Relaxed point defects in Au2InGaO4 (P-3m1)

Each is one defect in a periodic cell, named by the atoms that it adds and removes. Nearby atoms may have rearranged, and its site needn't be the most stable one. Unless it was free, the lattice is the bulk crystal's, which may come from another functional.

One Au vacancy (Au17Ga9In9O36, charge -1), relaxed in r2SCAN:
71
Lattice="9.458 0 0 4.729 8.1909 0 0 0 12.4033" pbc="T T T"
In 3.15 0.002 0.004
In 6.306 0.002 -0.001
In 9.457 0.033 0.048
In 7.907 2.715 0.048
In 11.007 2.716 0.043
In 9.457 5.459 0.005
O 3.168 1.82 1.135
O 6.287 1.817 1.135
O 9.458 1.822 1.113
O 4.727 4.552 1.118
O 7.874 4.566 1.14
O 11.04 4.565 1.135
O 6.314 7.268 1.139
O 9.457 7.283 1.129
O 12.597 7.269 1.134
Au 3.145 1.822 3.194
Au 6.308 1.814 3.195
Au 4.725 4.55 3.185
Au 7.883 4.542 3.194
Au 11.029 4.543 3.193
Au 6.299 7.29 3.193
Au 9.455 7.281 3.196
Au 12.605 7.288 3.193
O 6.31 7.281 5.249
O 3.155 1.818 5.256
O 6.303 1.816 5.256
O 9.459 1.821 5.319
O 4.728 4.549 5.257
O 7.883 4.553 5.25
O 11.033 4.555 5.253
O 9.458 7.281 5.266
O 12.603 7.282 5.253
Ga 3.151 0.003 6.201
Ga 6.308 0.003 6.204
Ga 9.458 0.051 6.162
Ga 4.73 2.731 6.201
Ga 7.925 2.707 6.159
Ga 10.993 2.708 6.162
Ga 6.305 5.462 6.195
Ga 9.458 5.459 6.202
Ga 12.611 5.462 6.196
O 4.73 0.914 7.139
O 3.147 3.64 7.132
O 6.313 3.64 7.13
O 4.73 6.384 7.128
O 7.879 6.371 7.135
O 11.036 6.372 7.138
O 1.614 0.89 7.156
O 7.847 0.891 7.157
O 9.459 3.687 7.156
Au 1.596 0.898 9.213
Au 4.729 0.912 9.205
Au 7.864 0.901 9.213
Au 3.142 3.634 9.203
Au 6.317 3.636 9.204
Au 9.458 3.668 9.213
Au 4.732 6.385 9.202
Au 7.88 6.371 9.204
Au 11.036 6.372 9.204
O 1.592 0.9 11.265
O 4.727 0.907 11.268
O 7.865 0.902 11.265
O 3.134 3.63 11.274
O 6.326 3.629 11.277
O 9.457 3.661 11.266
O 4.729 6.395 11.277
O 7.885 6.373 11.269
O 11.029 6.373 11.267
In 4.729 2.731 12.389
In 6.305 5.46 12.39
In 12.609 5.461 12.387

One In vacancy (Au18Ga9In8O36, charge -3), loosely relaxed in r2SCAN:
71
Lattice="9.458 0 0 4.729 8.1909 0 0 0 12.4033" pbc="T T T"
In 9.46 5.458 0.02
O 3.174 1.831 1.146
O 6.286 1.831 1.143
O 4.73 4.525 1.143
O 7.859 4.541 1.101
O 11.057 4.533 1.102
O 9.464 7.306 1.103
O 9.455 1.9 1.202
O 6.377 7.245 1.201
O 12.547 7.236 1.198
Au 3.157 1.821 3.188
Au 6.299 1.821 3.186
Au 9.454 1.847 3.189
Au 4.729 4.538 3.186
Au 7.875 4.546 3.155
Au 11.039 4.544 3.157
Au 6.331 7.265 3.189
Au 9.46 7.284 3.157
Au 12.587 7.261 3.187
O 3.16 1.823 5.269
O 6.299 1.823 5.269
O 9.459 1.821 5.271
O 4.729 4.541 5.268
O 7.879 4.547 5.254
O 11.038 4.547 5.254
O 6.308 7.279 5.271
O 9.458 7.284 5.254
O 12.608 7.279 5.269
Ga 0.001 0 6.196
Ga 3.151 0 6.198
Ga 6.308 0 6.197
Ga 1.576 2.728 6.197
Ga 4.73 2.731 6.215
Ga 7.884 2.728 6.197
Ga 3.155 5.463 6.196
Ga 6.305 5.463 6.196
Ga 9.459 5.461 6.183
O 1.58 0.912 7.125
O 4.731 0.906 7.141
O 7.882 0.912 7.123
O 3.15 3.644 7.141
O 6.311 3.644 7.142
O 9.46 3.649 7.128
O 4.731 6.37 7.122
O 7.89 6.368 7.128
O 11.03 6.368 7.128
Au 1.607 0.923 9.208
Au 4.733 0.903 9.239
Au 7.859 0.924 9.206
Au 3.147 3.64 9.24
Au 6.313 3.644 9.241
Au 9.459 3.648 9.211
Au 4.731 6.337 9.205
Au 7.891 6.366 9.211
Au 11.032 6.366 9.21
O 1.651 0.943 11.196
O 7.819 0.951 11.194
O 4.727 6.285 11.193
O 4.736 0.882 11.293
O 3.13 3.647 11.294
O 6.327 3.653 11.295
O 9.461 3.661 11.254
O 7.904 6.357 11.255
O 11.017 6.358 11.252
In 3.06 -0.001 12.4
In 6.414 0.001 12.398
In 1.525 2.635 12.399
In 7.931 2.646 12.398
In 4.73 2.729 12.376
In 3.203 5.541 12.398
In 6.253 5.55 12.401

One interstitial O atom (Au18Ga9In9O37, charge -2), loosely relaxed in r2SCAN:
73
Lattice="9.458 0 0 4.729 8.1909 0 0 0 12.4033" pbc="T T T"
In 3.069 0.039 0.347
In 0.081 0.036 0.359
In 1.573 2.634 0.356
O 6.303 1.842 0.979
O 4.75 4.533 0.967
O 7.849 4.528 0.96
O 9.496 7.25 1.15
O 3.527 2.047 1.195
O 9.078 2.057 1.196
O 11.029 4.6 1.151
O 6.317 6.808 1.185
O 12.567 7.252 1.16
O 1.565 0.881 1.7
Au 7.853 4.542 3.05
Au 6.305 1.823 3.066
Au 4.738 4.554 3.056
Au 3.333 1.931 3.236
Au 9.287 1.936 3.236
Au 11.025 4.573 3.203
Au 6.315 7.084 3.222
Au 9.472 7.26 3.202
Au 12.589 7.267 3.211
O 6.307 1.797 5.203
O 4.708 4.568 5.198
O 7.9 4.564 5.193
O 3.143 1.818 5.298
O 9.476 1.816 5.299
O 11.036 4.55 5.272
O 6.308 7.311 5.29
O 9.456 7.288 5.269
O 12.617 7.29 5.274
Ga 4.729 2.734 6.127
Ga 7.886 2.734 6.127
Ga 6.307 5.471 6.115
Ga 0.007 0.009 6.232
Ga 3.152 0.008 6.229
Ga 6.308 0.013 6.187
Ga 1.578 2.733 6.23
Ga 3.161 5.463 6.183
Ga 9.454 5.463 6.178
O 6.307 3.649 7.011
O 4.744 0.92 7.137
O 7.872 0.925 7.14
O 3.166 3.656 7.135
O 9.446 3.659 7.131
O 4.735 6.364 7.134
O 7.885 6.362 7.127
O 11.039 6.379 7.127
O 1.581 0.916 7.206
Au 6.305 3.635 9.027
Au 4.696 0.873 9.216
Au 7.921 0.873 9.222
Au 3.105 3.628 9.213
Au 9.51 3.633 9.207
Au 4.716 6.421 9.214
Au 7.899 6.416 9.203
Au 11.039 6.377 9.193
Au 1.577 0.91 9.334
O 6.305 3.623 11.038
O 11.031 6.367 11.247
O 4.655 0.821 11.264
O 7.957 0.812 11.27
O 3.045 3.615 11.26
O 9.564 3.612 11.255
O 4.687 6.475 11.26
O 7.915 6.472 11.25
O 1.572 0.909 11.397
In 6.301 5.422 12.147
In 4.752 2.738 12.171
In 7.856 2.734 12.165
In 6.303 0.001 12.369
In 9.446 5.45 12.358
In 3.154 5.452 12.363

One interstitial Ga atom (Au18Ga10In9O36, charge +1), loosely relaxed in r2SCAN:
73
Lattice="9.458 0 0 4.729 8.1909 0 0 0 12.4033" pbc="T T T"
In 3.143 5.44 0.028
In 9.432 5.438 0.028
In 7.878 2.697 0.085
In 11.004 2.679 0.078
In 6.284 5.459 0.09
In 7.83 8.182 0.06
In 11.038 8.164 0.115
O 13.074 7.509 0.336
O 9.449 1.743 1.228
O 3.152 1.814 1.181
O 6.288 1.804 1.194
O 4.695 4.546 1.177
O 7.87 4.533 1.199
O 11.015 4.531 1.174
O 6.25 7.3 1.223
O 9.4 7.254 1.191
Ga 13.989 8.063 1.858
Au 12.123 7.138 3.085
Au 3.193 1.845 3.235
Au 7.882 4.544 3.245
Au 4.727 4.562 3.235
Au 11.039 4.561 3.236
Au 9.411 7.268 3.25
Au 6.312 1.826 3.254
Au 9.527 2.018 3.303
Au 6.502 7.246 3.295
O 3.196 1.852 5.294
O 6.33 1.855 5.308
O 9.516 1.882 5.34
O 4.771 4.562 5.288
O 7.922 4.578 5.304
O 11.06 4.585 5.298
O 6.384 7.31 5.329
O 9.485 7.297 5.306
O 12.645 7.31 5.39
Ga 0.022 0.022 6.212
Ga 6.358 0.013 6.225
Ga 4.767 2.761 6.235
Ga 7.914 2.784 6.243
Ga 3.184 5.511 6.203
Ga 6.362 5.471 6.234
Ga 3.209 0.032 6.261
Ga 1.625 2.778 6.254
Ga 9.497 5.492 6.29
O 7.916 0.983 7.13
O 4.801 6.376 7.11
O 1.631 0.948 7.171
O 4.765 0.936 7.187
O 3.187 3.677 7.176
O 6.344 3.674 7.198
O 9.496 3.686 7.205
O 7.926 6.392 7.204
O 11.045 6.387 7.21
Au 7.632 1.106 9.109
Au 4.787 6.064 9.084
Au 1.736 0.998 9.209
Au 3.136 3.621 9.243
Au 4.708 0.901 9.258
Au 6.354 3.667 9.281
Au 9.468 3.654 9.272
Au 7.898 6.367 9.269
Au 11.017 6.369 9.269
In 13.976 8.056 10.863
O 7.549 1.125 11.122
O 4.78 5.95 11.092
O 1.561 0.897 11.277
O 4.684 0.858 11.328
O 3.094 3.582 11.309
O 6.327 3.641 11.346
O 9.445 3.591 11.339
O 7.84 6.366 11.336
O 11.001 6.357 11.33
In 4.725 2.714 12.388

One interstitial Au atom (Au19Ga9In9O36, charge +1), loosely relaxed in r2SCAN:
73
Lattice="9.458 0 0 4.729 8.1909 0 0 0 12.4033" pbc="T T T"
In 4.732 8.129 0.012
In 4.741 2.702 0.079
In 9.463 5.426 0.09
O 9.472 1.771 0.964
O 3.128 1.791 1.144
O 11.116 4.519 1.137
O 6.344 7.223 1.132
O 12.572 7.222 1.132
O 6.342 1.781 1.153
O 7.82 4.517 1.151
O 4.738 4.553 1.151
O 9.458 7.266 1.173
Au 9.483 2.896 2.772
Au 3.104 1.805 3.201
Au 6.348 1.786 3.211
Au 4.746 4.558 3.207
Au 7.648 4.613 3.236
Au 11.305 4.624 3.222
Au 12.353 7.135 3.172
Au 6.528 7.153 3.177
Au 9.438 7.249 3.218
Au 9.404 0.622 3.764
O 12.445 7.177 5.245
O 3.145 1.813 5.26
O 6.312 1.806 5.268
O 4.733 4.541 5.264
O 7.846 4.555 5.286
O 11.067 4.553 5.277
O 6.426 7.207 5.259
O 9.444 7.253 5.271
O 9.458 1.942 5.44
Ga 1.592 2.747 6.245
Ga 4.73 2.715 6.19
Ga 12.594 5.447 6.232
Ga 6.315 5.451 6.234
Ga 9.454 5.461 6.243
Ga 7.9 8.17 6.232
Ga 11.012 8.163 6.232
Ga 0.014 0.01 6.322
Ga 7.868 2.741 6.252
O 4.728 0.902 7.142
O 7.857 0.86 7.145
O 3.167 3.63 7.148
O 4.722 6.386 7.112
O 1.61 0.876 7.151
O 6.293 3.627 7.153
O 9.459 3.7 7.182
O 7.887 6.358 7.186
O 11.015 6.353 7.187
Au 1.596 0.86 9.209
Au 4.732 0.901 9.223
Au 7.87 0.854 9.208
Au 3.188 3.611 9.209
Au 6.286 3.605 9.215
Au 9.461 3.674 9.231
Au 7.903 6.345 9.243
Au 11.01 6.343 9.243
Au 4.731 6.364 9.193
O 1.588 0.835 11.254
O 7.881 0.839 11.256
O 4.733 0.905 11.296
O 3.203 3.595 11.265
O 6.279 3.593 11.271
O 9.46 3.666 11.282
O 4.74 6.344 11.257
O 7.919 6.328 11.3
O 11.01 6.329 11.299
In 1.598 2.693 12.299
In 7.873 2.69 12.32
In 3.168 5.427 12.343
In 6.31 5.423 12.351
In 7.893 8.161 12.39
In 11.03 8.161 12.385

One interstitial In atom (Au18Ga9In10O36, charge +1), loosely relaxed in r2SCAN:
73
Lattice="9.458 0 0 4.729 8.1909 0 0 0 12.4033" pbc="T T T"
In 3.11 0 0.015
In 4.712 2.73 0.019
In 11.016 2.733 0.02
In 6.282 5.46 0.037
In 9.427 5.452 0.021
In 10.982 8.184 0.001
O 12.773 7.378 0.762
O 9.431 1.666 0.96
O 6.181 7.336 1.074
O 3.129 1.825 1.168
O 6.291 1.802 1.158
O 7.853 4.53 1.178
O 4.69 4.568 1.161
O 11.026 4.56 1.164
O 9.379 7.271 1.172
In 9.096 0.011 2.391
Au 3.177 1.848 3.214
Au 6.334 1.799 3.219
Au 7.844 4.514 3.217
Au 4.738 4.567 3.211
Au 11.111 4.564 3.214
Au 6.544 7.131 3.216
Au 9.251 7.266 3.217
Au 9.649 2.358 3.276
Au 11.813 7.114 3.407
O 3.213 1.833 5.259
O 6.351 1.813 5.275
O 9.521 1.849 5.35
O 4.78 4.547 5.26
O 7.92 4.537 5.264
O 11.086 4.558 5.264
O 6.401 7.252 5.283
O 9.447 7.261 5.261
O 12.689 7.272 5.446
Ga 0.06 0 6.221
Ga 1.631 2.742 6.237
Ga 4.789 2.731 6.208
Ga 7.938 2.739 6.24
Ga 6.371 5.448 6.236
Ga 3.215 5.469 6.246
Ga 7.942 8.182 6.234
Ga 6.372 0.001 6.258
Ga 9.497 5.459 6.255
O 1.651 0.901 7.112
O 4.778 0.904 7.147
O 7.933 0.956 7.137
O 3.203 3.648 7.148
O 4.834 6.35 7.13
O 6.353 3.64 7.156
O 9.513 3.678 7.171
O 7.938 6.354 7.176
O 11.033 6.361 7.167
Au 1.695 0.952 9.137
Au 7.803 0.992 9.142
Au 4.79 6.257 9.139
Au 4.736 0.908 9.222
Au 3.17 3.635 9.218
Au 6.318 3.64 9.234
Au 9.476 3.671 9.237
Au 7.906 6.348 9.243
Au 11.005 6.362 9.227
O 1.688 0.984 11.173
O 7.702 1.007 11.152
O 4.752 6.202 11.156
O 4.686 0.907 11.297
O 3.133 3.618 11.287
O 6.279 3.648 11.305
O 9.441 3.641 11.301
O 7.853 6.364 11.308
O 10.982 6.358 11.288
In 9.43 0.004 11.706
In 7.851 2.727 12.398
In 12.592 5.446 12.36

O in place of one Ga atom (Au18Ga8In9O37, charge -1), loosely relaxed in r2SCAN:
72
Lattice="9.458 0 0 4.729 8.1909 0 0 0 12.4033" pbc="T T T"
In 3.151 5.425 0.033
In 6.323 5.423 0.038
O 3.172 1.804 1.078
O 6.297 1.8 1.077
O 9.464 1.769 1.111
O 4.735 4.489 1.105
O 7.902 4.509 1.124
O 11.029 4.51 1.118
O 6.295 7.264 1.117
O 9.463 7.258 1.126
O 12.624 7.262 1.117
Au 6.29 1.839 3.143
Au 3.179 1.857 3.142
Au 9.465 1.858 3.194
Au 7.909 4.547 3.194
Au 11.008 4.548 3.19
Au 4.729 4.564 3.174
Au 6.345 7.281 3.201
Au 9.455 7.285 3.213
Au 12.556 7.273 3.201
O 3.179 1.913 5.169
O 6.275 1.907 5.173
O 9.457 2.112 5.184
O 4.725 4.641 5.221
O 7.914 4.585 5.247
O 10.992 4.584 5.243
O 6.519 7.208 5.206
O 12.395 7.204 5.206
O 9.455 7.324 5.273
Ga 6.383 5.519 6.085
Ga 12.522 5.514 6.087
Ga 3.106 0.069 6.18
Ga 6.35 0.068 6.182
Ga 7.913 2.733 6.163
Ga 10.996 2.735 6.162
Ga 4.727 2.787 6.158
Ga 9.453 5.522 6.223
O 4.729 0.976 7.094
O 3.159 3.737 7.096
O 6.288 3.738 7.1
O 1.885 1.169 7.204
O 7.578 1.163 7.202
O 9.454 3.724 7.177
O 4.723 6.128 7.225
O 7.894 6.402 7.186
O 11.014 6.401 7.184
O 4.715 7.524 7.63
Au 4.732 0.927 9.145
Au 1.698 1.02 9.185
Au 7.772 1.012 9.183
Au 3.104 3.649 9.156
Au 6.346 3.653 9.159
Au 9.45 3.672 9.201
Au 7.885 6.379 9.217
Au 11.037 6.371 9.216
Au 4.748 5.976 9.255
O 4.733 0.863 11.226
O 7.89 0.875 11.249
O 3.133 3.626 11.237
O 6.333 3.622 11.24
O 1.584 0.876 11.25
O 9.459 3.619 11.264
O 4.738 6.294 11.28
O 7.878 6.34 11.278
O 11.05 6.335 11.277
In 4.735 2.699 12.318
In 1.572 2.693 12.39
In 7.894 2.692 12.392
In 9.463 5.437 12.397
In 4.733 8.154 12.364
In 7.886 8.162 12.396
In 11.04 8.162 12.388

O in place of one Ga atom (Au18Ga8In9O37, charge -2, atomic moments summing to 0.9 μB), loosely relaxed in r2SCAN:
72
Lattice="9.458 0 0 4.729 8.1909 0 0 0 12.4033" pbc="T T T"
In 3.149 5.425 0.039
In 6.319 5.426 0.035
O 3.172 1.806 1.071
O 6.294 1.805 1.069
O 9.462 1.782 1.112
O 4.735 4.488 1.099
O 7.897 4.512 1.118
O 11.028 4.51 1.119
O 6.304 7.265 1.119
O 9.463 7.26 1.119
O 12.62 7.265 1.122
Au 3.168 1.844 3.138
Au 6.288 1.846 3.138
Au 9.456 1.867 3.197
Au 4.729 4.559 3.165
Au 7.906 4.555 3.195
Au 11.007 4.554 3.194
Au 6.353 7.273 3.201
Au 9.461 7.288 3.215
Au 12.565 7.274 3.207
O 3.177 1.9 5.168
O 6.274 1.901 5.17
O 9.454 2.11 5.193
O 4.724 4.62 5.208
O 10.991 4.585 5.25
O 6.524 7.2 5.206
O 12.396 7.203 5.214
O 7.917 4.583 5.252
O 9.458 7.317 5.279
Ga 6.377 5.51 6.086
Ga 12.531 5.509 6.088
Ga 3.106 0.064 6.182
Ga 6.349 0.065 6.185
Ga 7.911 2.731 6.168
Ga 10.997 2.732 6.166
Ga 4.726 2.78 6.154
Ga 9.455 5.517 6.228
O 4.727 0.972 7.089
O 3.165 3.732 7.084
O 6.281 3.735 7.087
O 1.89 1.168 7.206
O 7.558 1.17 7.208
O 9.454 3.723 7.179
O 4.728 6.12 7.194
O 7.895 6.4 7.185
O 11.016 6.398 7.188
O 4.732 7.536 7.544
Au 4.734 0.918 9.145
Au 3.123 3.645 9.149
Au 6.336 3.646 9.148
Au 1.686 1.003 9.189
Au 7.787 0.997 9.189
Au 9.456 3.661 9.207
Au 7.881 6.374 9.218
Au 11.041 6.372 9.221
Au 4.732 6.061 9.28
O 4.736 0.861 11.231
O 3.136 3.63 11.241
O 6.33 3.628 11.24
O 1.577 0.874 11.258
O 7.896 0.873 11.258
O 9.463 3.62 11.274
O 4.733 6.315 11.317
O 7.879 6.339 11.285
O 11.05 6.337 11.285
In 4.733 2.702 12.311
In 1.575 2.694 12.386
In 7.892 2.695 12.386
In 9.464 5.436 12.4
In 4.735 8.164 12.388
In 7.885 8.166 12.392
In 11.042 8.164 12.39

O in place of one Au atom (Au17Ga9In9O37, charge -1), loosely relaxed in r2SCAN:
72
Lattice="9.458 0 0 4.729 8.1909 0 0 0 12.4033" pbc="T T T"
In 4.719 2.781 0.038
In 9.446 5.497 0.048
In 9.445 0.061 0.598
O 3.144 1.849 1.12
O 6.293 1.847 1.119
O 4.718 4.624 1.112
O 7.84 4.588 1.12
O 11.052 4.586 1.117
O 12.382 7.219 1.14
O 9.446 7.355 1.094
O 9.446 2.037 1.159
O 6.513 7.224 1.155
O 4.706 7.994 2.912
Au 3.134 1.846 3.176
Au 6.317 1.839 3.173
Au 7.872 4.53 3.169
Au 11.024 4.539 3.17
Au 4.725 4.564 3.174
Au 6.584 7.206 3.197
Au 12.289 7.191 3.196
Au 9.436 7.307 3.17
O 3.147 1.817 5.241
O 6.3 1.812 5.236
O 7.879 4.545 5.225
O 11.027 4.545 5.232
O 4.724 4.561 5.244
O 9.453 1.814 5.33
O 6.354 7.267 5.258
O 9.45 7.281 5.251
O 12.552 7.262 5.27
Ga 9.45 0.044 6.131
Ga 3.147 0.002 6.226
Ga 6.303 0.001 6.226
Ga 4.725 2.734 6.169
Ga 7.919 2.691 6.166
Ga 10.986 2.693 6.165
Ga 6.304 5.459 6.209
Ga 9.454 5.451 6.179
Ga 12.603 5.46 6.211
O 4.726 0.916 7.121
O 3.143 3.639 7.115
O 6.308 3.637 7.111
O 9.451 3.684 7.138
O 4.73 6.391 7.14
O 7.89 6.356 7.129
O 11.012 6.356 7.131
O 1.615 0.887 7.181
O 7.833 0.892 7.183
Au 4.726 0.956 9.179
Au 3.15 3.645 9.185
Au 6.298 3.647 9.182
Au 9.453 3.689 9.191
Au 7.894 6.372 9.184
Au 11.007 6.371 9.185
Au 1.54 0.891 9.269
Au 7.907 0.896 9.269
Au 4.729 6.456 9.259
O 4.718 0.995 11.229
O 9.448 3.733 11.232
O 7.907 6.392 11.23
O 10.982 6.39 11.227
O 1.481 0.887 11.342
O 7.956 0.884 11.34
O 3.145 3.65 11.251
O 6.295 3.655 11.252
O 4.718 6.527 11.366
In 6.291 0.049 12.301
In 3.145 0.052 12.301
In 6.3 5.504 12.318
In 12.593 5.5 12.312
In 7.905 2.747 12.376
In 10.991 2.747 12.379

O in place of one In atom (Au18Ga9In8O37, charge -3), loosely relaxed in r2SCAN:
72
Lattice="9.458 0 0 4.729 8.1909 0 0 0 12.4033" pbc="T T T"
In 6.268 5.563 0.001
In 9.472 5.467 0.05
O 13.112 7.497 0.657
O 3.189 1.837 1.135
O 6.313 1.8 1.128
O 7.863 4.543 1.111
O 11.087 4.512 1.071
O 4.717 4.554 1.128
O 9.446 7.338 1.074
O 9.472 1.934 1.212
O 6.415 7.245 1.206
O 12.012 6.987 1.563
Au 11.047 4.514 3.138
Au 9.423 7.308 3.14
Au 3.174 1.832 3.176
Au 6.314 1.818 3.171
Au 9.467 1.851 3.193
Au 4.727 4.562 3.17
Au 7.883 4.553 3.157
Au 6.333 7.28 3.188
Au 12.454 7.213 3.435
O 7.903 4.561 5.247
O 11.061 4.561 5.248
O 3.181 1.837 5.255
O 6.319 1.834 5.256
O 9.49 1.834 5.272
O 4.748 4.556 5.253
O 6.333 7.304 5.267
O 9.479 7.3 5.25
O 12.655 7.307 5.418
Ga 0.05 0.031 6.233
Ga 3.176 0.011 6.183
Ga 6.318 0.026 6.234
Ga 1.597 2.748 6.183
Ga 4.758 2.748 6.186
Ga 7.905 2.75 6.191
Ga 3.18 5.462 6.231
Ga 6.334 5.473 6.186
Ga 9.479 5.474 6.18
O 1.618 0.935 7.129
O 4.748 0.927 7.131
O 7.907 0.964 7.116
O 3.176 3.653 7.129
O 6.331 3.657 7.131
O 9.483 3.667 7.123
O 4.789 6.371 7.108
O 7.913 6.38 7.121
O 11.03 6.371 7.141
Au 1.608 0.926 9.213
Au 4.728 0.926 9.22
Au 7.86 0.994 9.167
Au 3.163 3.625 9.219
Au 6.325 3.65 9.246
Au 9.472 3.669 9.21
Au 4.792 6.299 9.154
Au 7.912 6.367 9.207
Au 11.036 6.373 9.211
O 7.789 1.032 11.127
O 4.788 6.195 11.107
O 1.61 0.92 11.202
O 4.716 0.906 11.267
O 3.144 3.606 11.266
O 6.342 3.658 11.311
O 9.476 3.682 11.255
O 7.926 6.355 11.25
O 11.023 6.362 11.255
In 6.408 0.026 12.306
In 3.223 5.509 12.298
In 3.06 0.005 12.379
In 1.533 2.631 12.385
In 4.752 2.736 12.389
In 7.951 2.655 12.401

Ga in place of one O atom (Au18Ga10In9O35, charge +1), loosely relaxed in r2SCAN:
72
Lattice="9.458 0 0 4.729 8.1909 0 0 0 12.4033" pbc="T T T"
In 7.864 2.586 0.017
In 10.937 2.578 0.104
O 6.228 1.715 1.131
O 4.697 4.46 1.13
O 11.011 4.48 1.149
O 12.566 7.147 1.077
O 6.267 7.166 1.072
O 9.417 7.182 1.137
O 3.129 1.72 1.161
O 7.855 4.445 1.156
Au 9.301 1.263 1.904
Au 6.288 7.319 3.12
Au 12.616 7.3 3.125
Au 3.131 1.849 3.214
Au 6.288 1.829 3.184
Au 4.748 4.569 3.184
Au 7.833 4.572 3.209
Au 11.177 4.727 3.204
Au 9.434 7.295 3.185
Ga 9.675 2.786 3.634
O 6.341 1.947 5.242
O 4.766 4.657 5.247
O 6.327 7.419 5.187
O 9.483 7.396 5.24
O 12.648 7.416 5.188
O 3.174 1.958 5.267
O 7.906 4.671 5.27
O 11.091 4.71 5.283
O 9.518 2.064 5.36
Ga 3.188 0.126 6.177
Ga 6.339 0.134 6.165
Ga 9.5 0.134 6.156
Ga 4.77 2.845 6.2
Ga 6.331 5.59 6.182
Ga 9.493 5.622 6.241
Ga 12.655 5.601 6.2
Ga 7.902 2.878 6.291
Ga 11.098 2.873 6.351
O 1.62 1.006 7.116
O 4.764 1.026 7.117
O 7.924 1.021 7.085
O 4.763 6.505 7.081
O 7.888 6.506 7.117
O 11.086 6.527 7.124
O 3.207 3.772 7.17
O 6.328 3.762 7.154
O 9.5 3.834 7.195
Au 7.84 0.923 9.136
Au 4.736 6.344 9.136
Au 1.62 0.922 9.169
Au 4.728 0.92 9.191
Au 3.144 3.641 9.245
Au 6.312 3.649 9.229
Au 7.875 6.388 9.195
Au 11.035 6.403 9.193
Au 9.466 3.69 9.259
O 1.599 0.836 11.207
O 7.775 0.818 11.171
O 4.703 6.172 11.188
O 4.687 0.812 11.259
O 3.055 3.494 11.306
O 6.297 3.517 11.291
O 9.429 3.529 11.311
O 7.85 6.267 11.26
O 10.995 6.269 11.25
In 4.691 8.04 12.085
In 4.678 2.632 12.382
In 3.108 5.332 12.363
In 6.287 5.337 12.4
In 9.423 5.366 12.396
In 7.849 8.093 12.394
In 10.988 8.087 12.386

Ga in place of one O atom (Au18Ga10In9O35, charge +3), loosely relaxed in r2SCAN:
72
Lattice="9.458 0 0 4.729 8.1909 0 0 0 12.4033" pbc="T T T"
In 3.114 0.002 0.047
In 4.703 2.731 0.029
In 12.596 5.437 0.036
In 9.421 0.02 0.148
In 9.438 5.426 0.051
In 7.882 2.688 0.163
O 6.226 1.773 1.175
O 3.071 1.864 1.174
O 4.721 4.547 1.154
O 7.862 4.539 1.185
O 11.027 4.459 1.182
O 12.534 7.243 1.173
O 6.282 7.28 1.182
O 9.427 7.263 1.162
Ga 10.926 2.666 1.776
Au 9.022 1.587 2.755
Au 6.265 1.773 3.224
Au 7.866 4.545 3.238
Au 4.749 4.563 3.21
Au 6.288 7.286 3.234
Au 9.418 7.257 3.219
Au 12.557 7.269 3.222
Au 3.324 1.758 3.272
Au 11.058 4.726 3.28
O 9.429 1.803 5.217
O 3.165 1.809 5.299
O 6.294 1.802 5.27
O 4.744 4.558 5.26
O 7.871 4.552 5.279
O 11.031 4.56 5.307
O 6.305 7.266 5.275
O 9.45 7.272 5.277
O 12.591 7.276 5.269
Ga 9.44 0.02 6.164
Ga 4.745 2.73 6.22
Ga 7.892 2.702 6.164
Ga 10.983 2.698 6.163
Ga 3.162 5.472 6.222
Ga 6.3 5.457 6.223
Ga 9.444 5.469 6.229
Ga 7.884 8.173 6.225
Ga 11.029 8.186 6.26
O 1.565 0.881 7.126
O 9.422 3.645 7.135
O 3.183 3.654 7.114
O 4.725 0.903 7.177
O 7.867 0.9 7.183
O 6.304 3.632 7.169
O 4.721 6.377 7.169
O 7.879 6.371 7.181
O 11.029 6.37 7.18
Au 3.468 3.814 9.111
Au 1.499 0.547 9.151
Au 4.697 0.897 9.234
Au 6.294 3.611 9.233
Au 9.09 3.749 9.157
Au 11.007 6.346 9.237
Au 4.69 6.387 9.234
Au 7.903 6.381 9.243
Au 7.864 0.905 9.263
In 1.582 2.737 10.531
O 3.283 3.715 11.208
O 1.507 0.811 11.304
O 4.666 0.916 11.301
O 6.332 3.592 11.313
O 9.331 3.628 11.309
O 11.008 6.307 11.304
O 4.698 6.415 11.312
O 7.884 6.372 11.302
O 7.896 0.921 11.361
In 6.288 5.452 12.38
In 10.99 8.164 12.38

Ga in place of one Au atom (Au17Ga10In9O36, charge +1, atomic moments summing to 0.9 μB), loosely relaxed in r2SCAN:
72
Lattice="9.458 0 0 4.729 8.1909 0 0 0 12.4033" pbc="T T T"
In 4.722 2.72 0.001
In 7.879 2.711 0.032
In 9.45 0.005 0.068
O 3.127 1.812 1.135
O 4.724 4.543 1.144
O 11.038 4.55 1.125
O 9.44 7.269 1.14
O 6.288 1.798 1.151
O 7.882 4.533 1.151
O 6.305 7.266 1.155
O 12.585 7.265 1.15
O 9.471 1.842 1.293
Au 3.064 1.812 3.194
Au 6.273 1.794 3.199
Ga 9.81 2.282 3.199
Au 4.738 4.549 3.196
Au 7.902 4.468 3.199
Au 11.055 4.569 3.194
Au 6.29 7.274 3.199
Au 9.432 7.269 3.19
Au 12.579 7.261 3.196
O 9.478 1.845 5.113
O 6.295 1.814 5.25
O 6.301 7.278 5.248
O 9.449 7.273 5.244
O 12.602 7.274 5.245
O 3.141 1.817 5.256
O 4.735 4.548 5.252
O 7.886 4.534 5.253
O 11.045 4.562 5.267
Ga 0 0 6.173
Ga 6.304 0.002 6.198
Ga 1.58 2.731 6.23
Ga 4.732 2.73 6.214
Ga 7.882 2.729 6.189
Ga 3.157 5.465 6.224
Ga 6.301 5.457 6.218
Ga 9.459 5.463 6.215
Ga 7.879 8.189 6.207
O 1.553 0.917 7.121
O 4.727 0.906 7.132
O 7.911 0.926 7.104
O 3.159 3.641 7.138
O 6.308 3.638 7.139
O 9.461 3.624 7.125
O 4.726 6.374 7.137
O 7.878 6.369 7.132
O 11.031 6.385 7.137
Au 1.551 0.898 9.208
Au 4.725 0.907 9.205
Au 7.906 0.915 9.208
Au 3.156 3.633 9.208
Au 6.311 3.626 9.216
Au 9.448 3.625 9.207
Au 4.729 6.383 9.217
Au 7.876 6.363 9.206
Au 11.03 6.377 9.204
O 1.546 0.896 11.288
O 4.719 0.902 11.272
O 7.893 0.901 11.303
O 3.154 3.63 11.27
O 6.308 3.621 11.287
O 9.439 3.62 11.282
O 4.731 6.387 11.289
O 7.874 6.357 11.273
O 11.026 6.361 11.267
In 11.024 2.724 12.375
In 6.3 5.447 12.395
In 3.155 5.456 12.377
In 9.45 5.451 12.392
In 7.87 8.18 12.387
In 11.02 8.178 12.392
